Relaxed structures from a DFT study of an adlayer of AlF on W(110)

They can include metastable forms and reference structures, such as a clean host or a free molecule. Learned potentials proposed many of the starting structures, and made any amorphous part.

A slab (Al10F10W64), relaxed in rev-vdW-DF2 with the first 32 atoms held:
84
Lattice="10.9878 0 0 -3.6626 10.3594 0 0 0 22.5" pbc="T T F"
W 0 0 6
W 2.747 0 6
W 5.494 0 6
W 8.241 0 6
W -0.916 2.59 6
W 1.831 2.59 6
W 4.578 2.59 6
W 7.325 2.59 6
W -1.831 5.18 6
W 0.916 5.18 6
W 3.663 5.18 6
W 6.41 5.18 6
W -2.747 7.769 6
W 0 7.769 6
W 2.747 7.769 6
W 5.494 7.769 6
W 0.916 1.295 8.243
W 3.663 1.295 8.243
W 6.41 1.295 8.243
W 9.156 1.295 8.243
W 0 3.885 8.243
W 2.747 3.885 8.243
W 5.494 3.885 8.243
W 8.241 3.885 8.243
W -0.916 6.475 8.243
W 1.831 6.475 8.243
W 4.578 6.475 8.243
W 7.325 6.475 8.243
W -1.831 9.064 8.243
W 0.916 9.064 8.243
W 3.663 9.064 8.243
W 6.41 9.064 8.243
W 0 0 10.504
W 2.747 0 10.492
W 5.494 0 10.504
W 8.241 0 10.492
W -0.908 2.585 10.469
W 1.848 2.592 10.488
W 4.585 2.585 10.469
W 7.342 2.592 10.487
W -1.831 5.18 10.487
W 0.916 5.18 10.453
W 3.663 5.18 10.487
W 6.41 5.18 10.453
W -0.017 7.768 10.487
W 2.74 7.774 10.469
W 5.477 7.768 10.488
W 8.234 7.774 10.469
W 0.968 1.346 12.716
W 3.703 1.286 12.747
W 6.461 1.345 12.715
W 9.196 1.286 12.747
W 0.009 3.909 12.661
W 2.758 3.873 12.706
W 5.502 3.909 12.661
W 8.252 3.874 12.705
W -0.927 6.486 12.705
W 1.823 6.451 12.661
W 4.568 6.487 12.706
W 7.317 6.451 12.661
W 0.864 9.014 12.715
W 6.357 9.014 12.715
W -1.871 9.073 12.748
W 3.622 9.073 12.748
Al -0.97 2.809 14.768
Al 4.524 2.809 14.768
Al 0.91 5.184 14.758
Al 6.411 5.178 14.758
Al 2.802 7.548 14.768
Al 8.296 7.548 14.769
Al -3.659 10.357 14.835
Al 1.835 10.357 14.833
Al 2.75 0 14.867
Al 8.244 0 14.867
F 1.37 0.319 16.031
F 6.863 0.318 16.031
F 0.469 10.04 16.03
F 5.962 10.04 16.031
F 4.437 2.561 16.415
F 9.936 2.558 16.415
F 0.899 5.19 16.418
F 6.413 5.176 16.418
F -2.618 7.808 16.415
F 2.885 7.803 16.415

A slab (Al10F10W64), relaxed in rev-vdW-DF2 with the first 32 atoms held:
84
Lattice="10.9878 0 0 -3.6626 10.3594 0 0 0 22.5" pbc="T T F"
W 0 0 6
W 2.747 0 6
W 5.494 0 6
W 8.241 0 6
W -0.916 2.59 6
W 1.831 2.59 6
W 4.578 2.59 6
W 7.325 2.59 6
W -1.831 5.18 6
W 0.916 5.18 6
W 3.663 5.18 6
W 6.41 5.18 6
W -2.747 7.769 6
W 0 7.769 6
W 2.747 7.769 6
W 5.494 7.769 6
W 0.916 1.295 8.243
W 3.663 1.295 8.243
W 6.41 1.295 8.243
W 9.156 1.295 8.243
W 0 3.885 8.243
W 2.747 3.885 8.243
W 5.494 3.885 8.243
W 8.241 3.885 8.243
W -0.916 6.475 8.243
W 1.831 6.475 8.243
W 4.578 6.475 8.243
W 7.325 6.475 8.243
W -1.831 9.064 8.243
W 0.916 9.064 8.243
W 3.663 9.064 8.243
W 6.41 9.064 8.243
W 5.5 0.011 10.486
W 8.241 0.013 10.473
W 1.821 2.576 10.485
W 4.563 2.599 10.484
W 7.314 2.608 10.472
W 10.073 2.568 10.468
W 0.906 5.177 10.482
W 3.657 5.192 10.486
W 6.394 5.188 10.458
W 9.158 5.164 10.479
W -2.732 7.761 10.462
W 0 7.767 10.498
W 2.749 7.779 10.49
W 5.493 7.78 10.486
W -3.65 10.336 10.483
W -0.897 10.354 10.502
W 9.163 1.29 12.63
W 8.242 3.863 12.636
W 7.329 6.477 12.634
W 0.91 1.235 12.7
W 6.426 1.348 12.706
W -0.042 3.803 12.7
W 2.715 3.885 12.699
W 5.477 3.918 12.726
W -0.921 6.386 12.742
W 1.82 6.488 12.747
W 4.582 6.549 12.736
W 0.936 9.095 12.739
W 3.709 9.127 12.701
W 6.416 9.077 12.662
W 3.681 1.323 12.753
W -1.821 9.016 12.761
Al 6.724 5.172 14.696
Al 2.55 0.065 14.849
Al 1.643 2.72 14.793
Al 3.828 4.792 14.828
Al 0.638 5.273 14.814
Al 3.078 7.547 14.827
Al 7.976 7.766 14.77
Al -0.068 7.914 14.832
Al 2.182 10.222 14.818
Al 5.715 2.666 15.101
F 2.022 1.392 16.038
F 6.896 3.87 15.997
F 4.359 3.501 16.094
F 1.045 3.974 16.071
F 3.529 6.17 16.052
F 0.206 6.58 16.094
F 2.71 8.864 16.059
F -0.448 9.256 16.127
F 5.767 1.165 16.165
F 7.86 7.882 16.444

A slab (Al12F12W64), relaxed in rev-vdW-DF2 with the first 32 atoms held:
88
Lattice="10.9878 0 0 -3.6626 10.3594 0 0 0 22.5" pbc="T T F"
W 0 0 6
W 2.747 0 6
W 5.494 0 6
W 8.241 0 6
W -0.916 2.59 6
W 1.831 2.59 6
W 4.578 2.59 6
W 7.325 2.59 6
W -1.831 5.18 6
W 0.916 5.18 6
W 3.663 5.18 6
W 6.41 5.18 6
W -2.747 7.769 6
W 0 7.769 6
W 2.747 7.769 6
W 5.494 7.769 6
W 0.916 1.295 8.243
W 3.663 1.295 8.243
W 6.41 1.295 8.243
W 9.156 1.295 8.243
W 0 3.885 8.243
W 2.747 3.885 8.243
W 5.494 3.885 8.243
W 8.241 3.885 8.243
W -0.916 6.475 8.243
W 1.831 6.475 8.243
W 4.578 6.475 8.243
W 7.325 6.475 8.243
W -1.831 9.064 8.243
W 0.916 9.064 8.243
W 3.663 9.064 8.243
W 6.41 9.064 8.243
W 2.754 0 10.468
W 5.494 0.006 10.52
W 8.235 0.009 10.479
W -0.907 2.582 10.481
W 1.833 2.585 10.513
W 4.572 2.591 10.474
W 7.323 2.588 10.477
W 0.91 5.164 10.46
W 3.665 5.19 10.463
W 6.407 5.189 10.475
W 9.157 5.174 10.524
W -0.002 7.76 10.463
W 2.751 7.786 10.459
W 5.493 7.774 10.521
W 8.241 7.759 10.471
W -3.662 10.358 10.467
W 1.826 6.476 12.599
W -1.83 9.019 12.64
W 0.9 1.243 12.685
W 6.41 1.331 12.71
W 9.158 1.301 12.712
W 2.758 3.899 12.688
W 5.495 3.926 12.653
W 8.227 3.859 12.687
W -0.911 6.438 12.699
W 4.572 6.511 12.702
W 0.905 9.06 12.708
W 6.421 9.092 12.675
W 3.671 1.3 12.782
W -0.003 3.872 12.802
W 7.325 6.475 12.817
W 3.672 9.1 12.788
Al 4.548 2.853 14.748
Al 1.085 5.305 14.742
Al 2.602 7.631 14.682
Al -0.921 10.121 14.732
Al 1.894 2.566 14.804
Al -2.47 7.798 14.85
Al 8.205 0.253 14.883
Al 10.109 2.393 14.894
Al 6.092 5.185 14.86
Al 8.93 5.018 14.999
Al 5.681 7.967 14.98
Al 1.768 10.182 14.986
F 6.726 0.67 15.986
F 0.602 2.08 16.023
F -1.634 6.537 15.957
F 5.256 6.462 15.976
F 3.277 2.812 16.089
F 9.511 3.639 16.093
F 7.361 4.861 16.082
F 7.246 8.144 16.066
F 2.182 8.581 16.119
F 5.071 9.339 16.091
F 0.257 10.276 16.136
F 1.155 5.226 16.426

A slab (Al12F12W64), relaxed in rev-vdW-DF2 with the first 32 atoms held:
88
Lattice="10.9878 0 0 -3.6626 10.3594 0 0 0 22.5" pbc="T T F"
W 0 0 6
W 2.747 0 6
W 5.494 0 6
W 8.241 0 6
W -0.916 2.59 6
W 1.831 2.59 6
W 4.578 2.59 6
W 7.325 2.59 6
W -1.831 5.18 6
W 0.916 5.18 6
W 3.663 5.18 6
W 6.41 5.18 6
W -2.747 7.769 6
W 0 7.769 6
W 2.747 7.769 6
W 5.494 7.769 6
W 0.916 1.295 8.243
W 3.663 1.295 8.243
W 6.41 1.295 8.243
W 9.156 1.295 8.243
W 0 3.885 8.243
W 2.747 3.885 8.243
W 5.494 3.885 8.243
W 8.241 3.885 8.243
W -0.916 6.475 8.243
W 1.831 6.475 8.243
W 4.578 6.475 8.243
W 7.325 6.475 8.243
W -1.831 9.064 8.243
W 0.916 9.064 8.243
W 3.663 9.064 8.243
W 6.41 9.064 8.243
W 2.746 0.003 10.488
W 5.488 0.004 10.515
W 8.227 0.001 10.481
W -0.912 2.586 10.476
W 1.832 2.581 10.515
W 4.571 2.585 10.463
W 7.322 2.594 10.462
W -1.826 5.181 10.523
W 0.912 5.152 10.455
W 3.676 5.184 10.459
W 6.424 5.202 10.459
W -2.744 7.765 10.486
W -0.008 7.764 10.47
W 2.754 7.786 10.456
W 5.494 7.771 10.527
W 7.324 10.356 10.473
W 5.528 3.946 12.604
W 1.83 6.452 12.562
W 0.884 1.257 12.7
W 6.405 1.34 12.691
W 9.125 1.27 12.662
W 2.773 3.905 12.711
W 8.24 3.866 12.702
W -0.898 6.46 12.712
W 4.574 6.491 12.721
W 0.885 9.027 12.696
W -1.829 9.061 12.702
W 6.421 9.08 12.687
W 3.654 1.283 12.801
W 0.01 3.895 12.796
W 7.333 6.481 12.834
W 3.674 9.073 12.803
Al 4.619 2.828 14.67
Al 2.48 7.666 14.676
Al 5.391 0.013 14.806
Al 9.876 2.483 14.752
Al 1.791 2.604 14.81
Al 1.303 5.266 14.804
Al 8.187 0.203 14.888
Al -2.427 7.806 14.874
Al -1.051 10.268 14.897
Al 6.012 5.069 14.973
Al 8.946 5.053 14.989
Al 5.719 7.923 14.993
F 6.706 0.505 16.024
F 1.888 1.213 16.046
F -1.545 6.54 15.97
F 5.244 6.453 15.986
F 9.598 3.65 16.129
F 5.073 3.755 16.132
F 1.562 3.954 16.1
F 7.426 4.913 16.077
F 1.877 6.603 16.057
F 7.279 8.078 16.1
F 5.127 9.315 16.089
F 0.394 10.079 16.083

A slab (Al12F12W64), relaxed in rev-vdW-DF2 with the first 32 atoms held:
88
Lattice="10.9878 0 0 -3.6626 10.3594 0 0 0 22.5" pbc="T T F"
W 0 0 6
W 2.747 0 6
W 5.494 0 6
W 8.241 0 6
W -0.916 2.59 6
W 1.831 2.59 6
W 4.578 2.59 6
W 7.325 2.59 6
W -1.831 5.18 6
W 0.916 5.18 6
W 3.663 5.18 6
W 6.41 5.18 6
W -2.747 7.769 6
W 0 7.769 6
W 2.747 7.769 6
W 5.494 7.769 6
W 0.916 1.295 8.243
W 3.663 1.295 8.243
W 6.41 1.295 8.243
W 9.156 1.295 8.243
W 0 3.885 8.243
W 2.747 3.885 8.243
W 5.494 3.885 8.243
W 8.241 3.885 8.243
W -0.916 6.475 8.243
W 1.831 6.475 8.243
W 4.578 6.475 8.243
W 7.325 6.475 8.243
W -1.831 9.064 8.243
W 0.916 9.064 8.243
W 3.663 9.064 8.243
W 6.41 9.064 8.243
W 2.749 0.002 10.475
W 5.489 0.005 10.52
W 8.235 0.003 10.472
W -0.913 2.59 10.476
W 1.833 2.585 10.512
W 4.573 2.588 10.471
W 7.319 2.59 10.474
W -1.828 5.176 10.528
W 0.909 5.164 10.463
W 3.669 5.187 10.463
W 6.415 5.188 10.475
W -2.742 7.761 10.475
W -0.005 7.763 10.469
W 2.753 7.781 10.457
W 5.497 7.77 10.52
W -3.659 10.357 10.466
W 5.504 3.921 12.65
W 1.832 6.472 12.607
W 0.878 1.249 12.667
W 6.392 1.32 12.701
W 9.129 1.278 12.666
W 2.756 3.907 12.671
W 8.234 3.866 12.707
W -0.903 6.461 12.703
W 4.578 6.504 12.702
W -1.816 9.048 12.686
W 0.898 9.051 12.701
W 6.429 9.089 12.676
W 3.657 1.292 12.805
W 0.007 3.881 12.81
W 7.332 6.478 12.821
W 3.673 9.091 12.775
Al 4.552 2.857 14.736
Al 2.618 7.643 14.681
Al 9.886 2.483 14.769
Al 1.89 2.58 14.801
Al 1.105 5.315 14.765
Al 8.184 0.217 14.864
Al 6.108 5.175 14.855
Al -2.459 7.806 14.859
Al -1.111 10.271 14.866
Al 8.909 5.032 15.018
Al 5.694 7.955 14.978
Al 1.711 10.193 14.977
F 1.6 1.12 15.941
F 6.707 0.663 15.955
F -1.626 6.536 15.967
F 5.261 6.45 15.97
F 3.318 3.02 16.062
F 9.558 3.631 16.141
F 7.363 4.853 16.107
F 7.248 8.132 16.076
F 2.172 8.58 16.108
F 5.072 9.331 16.085
F 0.25 10.233 16.119
F 1.13 5.238 16.45

A slab (Al12F12W64), relaxed in rev-vdW-DF2 with the first 32 atoms held:
88
Lattice="10.9878 0 0 -3.6626 10.3594 0 0 0 22.5" pbc="T T F"
W 0 0 6
W 2.747 0 6
W 5.494 0 6
W 8.241 0 6
W -0.916 2.59 6
W 1.831 2.59 6
W 4.578 2.59 6
W 7.325 2.59 6
W -1.831 5.18 6
W 0.916 5.18 6
W 3.663 5.18 6
W 6.41 5.18 6
W -2.747 7.769 6
W 0 7.769 6
W 2.747 7.769 6
W 5.494 7.769 6
W 0.916 1.295 8.243
W 3.663 1.295 8.243
W 6.41 1.295 8.243
W 9.156 1.295 8.243
W 0 3.885 8.243
W 2.747 3.885 8.243
W 5.494 3.885 8.243
W 8.241 3.885 8.243
W -0.916 6.475 8.243
W 1.831 6.475 8.243
W 4.578 6.475 8.243
W 7.325 6.475 8.243
W -1.831 9.064 8.243
W 0.916 9.064 8.243
W 3.663 9.064 8.243
W 6.41 9.064 8.243
W 2.745 0.004 10.486
W 5.487 0.005 10.516
W 8.227 0 10.479
W -0.914 2.587 10.476
W 1.833 2.581 10.518
W 4.572 2.588 10.47
W 7.32 2.596 10.465
W -1.828 5.18 10.523
W 0.911 5.151 10.455
W 3.678 5.182 10.459
W 6.42 5.194 10.466
W -2.741 7.767 10.479
W -0.008 7.765 10.469
W 2.753 7.786 10.452
W 5.495 7.771 10.522
W -3.663 10.358 10.473
W 5.515 3.929 12.637
W 1.831 6.448 12.56
W 0.883 1.26 12.702
W 6.403 1.326 12.688
W 9.119 1.27 12.663
W 2.765 3.898 12.715
W 8.241 3.864 12.702
W -0.892 6.463 12.709
W 4.567 6.494 12.698
W 0.884 9.027 12.691
W -1.827 9.065 12.7
W 6.421 9.082 12.685
W 3.662 1.296 12.818
W 0.004 3.895 12.797
W 7.342 6.492 12.81
W 3.672 9.069 12.802
Al 2.472 7.666 14.674
Al 5.375 0.013 14.812
Al 9.898 2.455 14.755
Al 1.808 2.592 14.823
Al 4.648 2.846 14.757
Al 6.172 5.163 14.823
Al 1.313 5.258 14.803
Al 8.178 0.2 14.888
Al -2.436 7.796 14.867
Al -1.05 10.268 14.897
Al 8.989 5.024 14.996
Al 5.711 7.933 14.99
F 5.279 6.411 15.932
F 6.701 0.501 16.007
F 1.876 1.196 16.044
F -1.567 6.524 15.972
F 9.63 3.625 16.132
F 1.562 3.947 16.092
F 7.425 4.837 16.069
F 1.878 6.602 16.054
F 7.272 8.085 16.092
F 5.112 9.306 16.093
F 0.386 10.046 16.075
F 4.577 2.816 16.444

A slab (Al13F13W64), relaxed in rev-vdW-DF2 with the first 32 atoms held:
90
Lattice="10.9878 0 0 -3.6626 10.3594 0 0 0 22.5" pbc="T T F"
W 0 0 6
W 2.747 0 6
W 5.494 0 6
W 8.241 0 6
W -0.916 2.59 6
W 1.831 2.59 6
W 4.578 2.59 6
W 7.325 2.59 6
W -1.831 5.18 6
W 0.916 5.18 6
W 3.663 5.18 6
W 6.41 5.18 6
W -2.747 7.769 6
W 0 7.769 6
W 2.747 7.769 6
W 5.494 7.769 6
W 0.916 1.295 8.243
W 3.663 1.295 8.243
W 6.41 1.295 8.243
W 9.156 1.295 8.243
W 0 3.885 8.243
W 2.747 3.885 8.243
W 5.494 3.885 8.243
W 8.241 3.885 8.243
W -0.916 6.475 8.243
W 1.831 6.475 8.243
W 4.578 6.475 8.243
W 7.325 6.475 8.243
W -1.831 9.064 8.243
W 0.916 9.064 8.243
W 3.663 9.064 8.243
W 6.41 9.064 8.243
W 0.002 0.01 10.47
W 2.741 0.01 10.47
W 8.244 0.002 10.466
W 1.828 2.601 10.514
W 4.579 2.582 10.468
W 7.337 2.6 10.47
W 10.065 2.601 10.53
W -1.832 5.186 10.526
W 0.906 5.178 10.471
W 3.668 5.167 10.465
W 6.424 5.173 10.491
W -0.012 7.773 10.464
W 2.756 7.779 10.457
W 5.493 7.754 10.472
W 8.236 7.761 10.479
W 1.82 10.349 10.459
W 6.436 1.284 12.617
W 1.858 6.497 12.62
W 6.395 9.059 12.64
W 3.667 1.294 12.725
W 2.749 3.913 12.722
W 5.475 3.858 12.691
W 4.547 6.434 12.69
W 0.9 9.03 12.683
W -1.843 9.067 12.669
W 3.651 9.053 12.703
W 0.932 1.324 12.773
W 9.168 1.294 12.751
W 0.021 3.905 12.809
W 8.235 3.852 12.827
W -0.901 6.497 12.751
W 7.332 6.471 12.78
Al 5.59 0.051 14.633
Al 10.754 0.031 14.725
Al 5.323 7.939 14.664
Al -0.883 10.232 14.746
Al 7.113 2.394 14.834
Al 4.374 2.736 14.839
Al 6.096 5.207 14.77
Al 0.922 5.668 14.835
Al 9.038 5.391 14.889
Al -2.695 7.981 14.859
Al 9.766 2.748 15.046
Al 1.535 2.872 15.034
Al 2.592 7.829 14.957
F 4.179 7.732 16.044
F 8.361 2.051 16.103
F 5.702 2.431 16.103
F 3.045 2.692 16.085
F 1.301 4.429 16.07
F -2.217 6.798 16.133
F 1.493 6.925 16.085
F 7.545 9.272 16.114
F 2.245 9.422 16.064
F 0.163 2.189 16.169
F -1.453 4.266 16.192
F -0.745 10.173 16.424
F 6.185 5.264 16.453

A slab (Al13F13W64), relaxed in rev-vdW-DF2 with the first 32 atoms held:
90
Lattice="10.9878 0 0 -3.6626 10.3594 0 0 0 22.5" pbc="T T F"
W 0 0 6
W 2.747 0 6
W 5.494 0 6
W 8.241 0 6
W -0.916 2.59 6
W 1.831 2.59 6
W 4.578 2.59 6
W 7.325 2.59 6
W -1.831 5.18 6
W 0.916 5.18 6
W 3.663 5.18 6
W 6.41 5.18 6
W -2.747 7.769 6
W 0 7.769 6
W 2.747 7.769 6
W 5.494 7.769 6
W 0.916 1.295 8.243
W 3.663 1.295 8.243
W 6.41 1.295 8.243
W 9.156 1.295 8.243
W 0 3.885 8.243
W 2.747 3.885 8.243
W 5.494 3.885 8.243
W 8.241 3.885 8.243
W -0.916 6.475 8.243
W 1.831 6.475 8.243
W 4.578 6.475 8.243
W 7.325 6.475 8.243
W -1.831 9.064 8.243
W 0.916 9.064 8.243
W 3.663 9.064 8.243
W 6.41 9.064 8.243
W 2.732 0 10.483
W 10.97 0.017 10.473
W -0.914 2.604 10.483
W 1.831 2.59 10.492
W 4.576 2.576 10.483
W 7.325 2.59 10.481
W -1.828 5.191 10.484
W 0.93 5.18 10.483
W 3.68 5.162 10.473
W 6.419 5.183 10.483
W 0 7.77 10.454
W 2.758 7.763 10.469
W 5.494 7.769 10.473
W 8.229 7.776 10.47
W 1.828 10.347 10.484
W 4.569 10.356 10.483
W 3.648 1.276 12.739
W 6.399 1.26 12.736
W 9.139 1.329 12.71
W 5.511 3.85 12.71
W 0.014 3.904 12.74
W 8.251 3.919 12.736
W 4.596 6.444 12.699
W -0.868 6.523 12.686
W 1.862 6.493 12.656
W 7.365 6.516 12.746
W -1.863 9.046 12.656
W 0.867 9.017 12.686
W 3.623 9.023 12.745
W 6.391 9.094 12.7
W 0.901 1.29 12.751
W 2.761 3.89 12.752
Al 5.493 7.768 14.717
Al -0.918 2.621 14.835
Al 1.828 2.591 14.846
Al 4.574 2.561 14.835
Al 7.322 2.589 14.814
Al 6.134 5.188 14.829
Al 0.607 5.508 14.794
Al 3.39 5.456 14.833
Al 8.839 5.512 14.828
Al -0.607 10.033 14.794
Al 2.149 10.029 14.828
Al -3.39 10.086 14.833
Al 4.856 10.35 14.83
F 1.972 5.647 16.042
F -1.971 9.894 16.042
F 9.965 0.089 16.095
F 3.2 2.529 16.127
F 5.953 2.534 16.117
F 8.691 2.644 16.117
F 0.456 2.652 16.127
F 4.686 5.09 16.094
F 7.471 5.336 16.11
F -0.778 5.588 16.068
F 0.779 9.952 16.068
F 3.518 10.201 16.11
F 5.487 7.771 16.408

A slab (Al13F13W64), relaxed in rev-vdW-DF2 with the first 32 atoms held:
90
Lattice="10.9878 0 0 -3.6626 10.3594 0 0 0 22.5" pbc="T T F"
W 0 0 6
W 2.747 0 6
W 5.494 0 6
W 8.241 0 6
W -0.916 2.59 6
W 1.831 2.59 6
W 4.578 2.59 6
W 7.325 2.59 6
W -1.831 5.18 6
W 0.916 5.18 6
W 3.663 5.18 6
W 6.41 5.18 6
W -2.747 7.769 6
W 0 7.769 6
W 2.747 7.769 6
W 5.494 7.769 6
W 0.916 1.295 8.243
W 3.663 1.295 8.243
W 6.41 1.295 8.243
W 9.156 1.295 8.243
W 0 3.885 8.243
W 2.747 3.885 8.243
W 5.494 3.885 8.243
W 8.241 3.885 8.243
W -0.916 6.475 8.243
W 1.831 6.475 8.243
W 4.578 6.475 8.243
W 7.325 6.475 8.243
W -1.831 9.064 8.243
W 0.916 9.064 8.243
W 3.663 9.064 8.243
W 6.41 9.064 8.243
W 2.758 0.005 10.464
W 5.504 0.012 10.488
W -0.904 2.581 10.472
W 1.826 2.591 10.487
W 4.563 2.609 10.471
W 7.325 2.597 10.468
W 0.907 5.177 10.477
W 3.656 5.203 10.491
W 6.405 5.176 10.492
W 9.148 5.162 10.491
W 0.003 7.774 10.466
W 2.748 7.793 10.487
W 5.489 7.767 10.526
W 8.242 7.751 10.465
W -3.651 10.349 10.466
W 4.585 10.357 10.469
W 6.425 1.338 12.645
W 9.161 1.265 12.647
W -1.841 9.024 12.648
W 0.925 1.249 12.702
W 3.7 1.331 12.709
W 8.2 3.839 12.707
W -0.013 3.855 12.746
W 2.737 3.9 12.734
W 5.468 3.889 12.726
W -0.928 6.438 12.7
W 1.816 6.511 12.695
W 4.567 6.472 12.747
W 6.426 9.049 12.701
W 0.911 9.088 12.719
W 7.302 6.464 12.774
W 3.69 9.089 12.817
Al -0.728 2.24 14.749
Al -1.022 10.272 14.678
Al 5.298 0.241 14.789
Al 2.01 2.451 14.823
Al 6.706 4.923 14.834
Al -1.463 5.021 14.826
Al 1.369 5.138 14.821
Al 0.052 7.685 14.798
Al 2.768 7.684 14.84
Al -2.724 7.846 14.824
Al 8.08 0.424 14.866
Al 5.49 8.193 15.032
Al 4.048 4.199 15.113
F 6.592 0.666 16.017
F 3.915 0.023 16.066
F 0.582 2.324 16.092
F 3.365 2.781 16.097
F 8.171 4.911 16.072
F -0.006 5.183 16.08
F 2.747 5.188 16.081
F 4.159 7.436 16.055
F -1.314 7.739 16.101
F 1.413 7.773 16.122
F 6.972 7.891 16.135
F 5.237 9.752 16.1
F 5.46 4.699 16.197

A slab (Al13F13W64), relaxed in rev-vdW-DF2 with the first 32 atoms held:
90
Lattice="10.9878 0 0 -3.6626 10.3594 0 0 0 22.5" pbc="T T F"
W 0 0 6
W 2.747 0 6
W 5.494 0 6
W 8.241 0 6
W -0.916 2.59 6
W 1.831 2.59 6
W 4.578 2.59 6
W 7.325 2.59 6
W -1.831 5.18 6
W 0.916 5.18 6
W 3.663 5.18 6
W 6.41 5.18 6
W -2.747 7.769 6
W 0 7.769 6
W 2.747 7.769 6
W 5.494 7.769 6
W 0.916 1.295 8.243
W 3.663 1.295 8.243
W 6.41 1.295 8.243
W 9.156 1.295 8.243
W 0 3.885 8.243
W 2.747 3.885 8.243
W 5.494 3.885 8.243
W 8.241 3.885 8.243
W -0.916 6.475 8.243
W 1.831 6.475 8.243
W 4.578 6.475 8.243
W 7.325 6.475 8.243
W -1.831 9.064 8.243
W 0.916 9.064 8.243
W 3.663 9.064 8.243
W 6.41 9.064 8.243
W 2.742 0.017 10.486
W 10.979 0.004 10.506
W 1.824 2.607 10.47
W 4.597 2.594 10.466
W 7.339 2.585 10.491
W 10.068 2.583 10.49
W 0.901 5.196 10.466
W 3.665 5.18 10.505
W 6.419 5.156 10.487
W 9.152 5.176 10.476
W -2.744 7.775 10.462
W 0 7.782 10.478
W 2.733 7.768 10.471
W 5.49 7.758 10.476
W 1.839 10.35 10.463
W 4.586 10.352 10.481
W 3.696 1.354 12.646
W 6.415 1.273 12.669
W -0.005 3.91 12.685
W 2.76 3.877 12.667
W -0.93 6.512 12.697
W 1.818 6.451 12.742
W 4.587 6.465 12.695
W 7.322 6.461 12.66
W 3.644 9.011 12.696
W 6.391 9.026 12.714
W -1.825 9.117 12.717
W 0.905 9.099 12.735
W 9.158 1.238 12.79
W 0.959 1.339 12.763
W 5.457 3.884 12.782
W 8.245 3.866 12.757
Al 8.185 7.74 14.704
Al 5.392 0.228 14.819
Al 2.594 0.366 14.81
Al 7.266 2.482 14.758
Al -0.718 2.565 14.751
Al 1.16 4.887 14.819
Al -1.536 5.163 14.839
Al 2.737 7.72 14.813
Al -0.05 7.8 14.823
Al 6.71 5.242 14.86
Al 4.503 10.076 14.871
Al 7.25 10.302 14.865
Al 3.952 5.092 14.985
F 4 0.475 16.024
F 2.536 4.408 15.956
F 3.67 6.716 15.978
F 1.295 0.182 16.116
F 5.424 4.96 16.116
F -0.105 5.258 16.105
F 8.145 5.286 16.122
F -1.482 7.82 16.069
F 1.29 7.857 16.084
F 5.85 10.007 16.108
F 3.051 10.189 16.102
F -0.581 2.443 16.427
F 7.123 2.594 16.43

A slab (Al14F14W64), relaxed in rev-vdW-DF2 with the first 32 atoms held:
92
Lattice="10.9878 0 0 -3.6626 10.3594 0 0 0 22.5" pbc="T T F"
W 0 0 6
W 2.747 0 6
W 5.494 0 6
W 8.241 0 6
W -0.916 2.59 6
W 1.831 2.59 6
W 4.578 2.59 6
W 7.325 2.59 6
W -1.831 5.18 6
W 0.916 5.18 6
W 3.663 5.18 6
W 6.41 5.18 6
W -2.747 7.769 6
W 0 7.769 6
W 2.747 7.769 6
W 5.494 7.769 6
W 0.916 1.295 8.243
W 3.663 1.295 8.243
W 6.41 1.295 8.243
W 9.156 1.295 8.243
W 0 3.885 8.243
W 2.747 3.885 8.243
W 5.494 3.885 8.243
W 8.241 3.885 8.243
W -0.916 6.475 8.243
W 1.831 6.475 8.243
W 4.578 6.475 8.243
W 7.325 6.475 8.243
W -1.831 9.064 8.243
W 0.916 9.064 8.243
W 3.663 9.064 8.243
W 6.41 9.064 8.243
W 5.487 0.001 10.476
W 10.981 0.001 10.476
W -0.916 2.59 10.471
W 1.831 2.59 10.481
W 4.578 2.59 10.471
W 7.325 2.59 10.481
W -1.825 5.179 10.475
W 0.926 5.187 10.484
W 3.669 5.179 10.475
W 6.42 5.187 10.484
W -2.747 7.77 10.481
W 0 7.77 10.466
W 2.747 7.77 10.48
W 5.494 7.77 10.466
W -0.926 10.352 10.485
W 4.568 10.352 10.485
W 0.914 1.269 12.741
W 3.658 1.321 12.707
W 6.408 1.268 12.742
W 9.152 1.32 12.706
W 0.002 3.86 12.704
W 2.747 3.912 12.742
W 5.496 3.859 12.704
W 8.241 3.911 12.741
W -0.915 6.459 12.696
W 1.836 6.499 12.718
W 4.578 6.458 12.696
W 7.33 6.498 12.719
W -1.836 9.04 12.719
W 3.658 9.039 12.718
W 0.915 9.079 12.699
W 6.409 9.078 12.699
Al -0.001 7.764 14.714
Al 5.498 7.761 14.714
Al -0.9 2.583 14.831
Al 1.848 2.584 14.822
Al 4.594 2.583 14.832
Al 7.341 2.583 14.822
Al 0.682 5.191 14.817
Al 6.175 5.189 14.817
Al -0.658 10.338 14.82
Al 4.835 10.336 14.82
Al 3.412 5.461 14.853
Al 8.905 5.458 14.852
Al -3.391 10.074 14.852
Al 2.101 10.07 14.854
F 4.44 0.075 16.085
F 9.934 0.076 16.084
F 0.483 2.585 16.113
F 3.215 2.598 16.113
F 5.977 2.584 16.113
F 8.709 2.597 16.113
F -0.753 5.104 16.082
F 4.741 5.103 16.083
F 2.016 5.389 16.097
F 7.512 5.386 16.098
F 3.498 10.149 16.097
F -1.997 10.153 16.098
F -0.005 7.78 16.404
F 5.489 7.777 16.403
